Trigonal V3Mn4Ga from first principles

V3Mn4Ga was derived from V3Mn4Si (R-3m; itself a constructed crystal) by replacing Si by Ga.

How was it computed?
Structure relaxed by r2SCAN in the program VASP. Relaxed separately: PBEsol (VASP) and the machine-learned potential MACE-MPA-0.

Computing times, on virtual CPUs of a shared AMD EPYC server
Method | k-points | One run
r2SCAN (VASP) | 10×10×10 | not given
PBEsol (VASP) | 10×10×10 | not given
MACE-MPA-0 | n/a | under 1 s on 1 CPU
PBEsol+DMFT (w2dynamics) | 10×10×10 | 14 min on 16 CPUs
One run is the wall time to compute the 8-atom cell from scratch, at fixed geometry with those k-points, plus any analysis of its bands, orbitals and charges, which differs between methods. DMFT's k-points and times are for primitive cells, which can have fewer atoms, and one run covers its bands and all the iterations of its loop.

r2SCAN tends to overstate a metal's moments. The formation energy's elemental references include antiferromagnetic fcc Mn. The density of states is a broadened average over interpolated bands, and can be 20% or more from the value at the Fermi level itself. The spins were started parallel, and another order may lie lower.

Where are the atoms?
{"space_group": "R-3m (No. 166, hexagonal axes)", "abc_angstrom": [4.254, 4.254, 20.888], "angles": [90, 90, 120], "sites": [["Ga", "3b", 0, 0, 0.5], ["V", "3a", 0, 0, 0], ["V", "6c", 0, 0, 0.2467], ["Mn", "6c", 0, 0, 0.1221], ["Mn", "6c", 0, 0, 0.3733]]}

What does the calculation predict?
Property | Method and value
Formation energy (eV/atom) | PBEsol gives −0.310, MACE-MPA-0 gives −0.308
Spin moment per atom (μB) | PBEsol gives 0.24
Volume per atom (Å³) | PBEsol gives 11.60, MACE-MPA-0 gives 12.17
Bulk modulus (GPa) | MACE-MPA-0 gives 223
Density of states at E_F (states/eV per atom) | PBEsol gives 0.56

Dynamical mean-field theory (PBEsol+DMFT in w2dynamics; U = 6 eV and J = 0.76 eV on Mn d; U = 4.9 eV and J = 0.64 eV on V d) describes the paramagnet at 600 K. Such results depend on U and J. The paramagnet is a Fermi liquid. It has a mass enhancement of 1.9 and unscreened d moments of up to 0.9 μB.

What is known of its stability?
At 0 K, MACE-MPA-0 finds no imaginary vibration in a supercell of 32 atoms.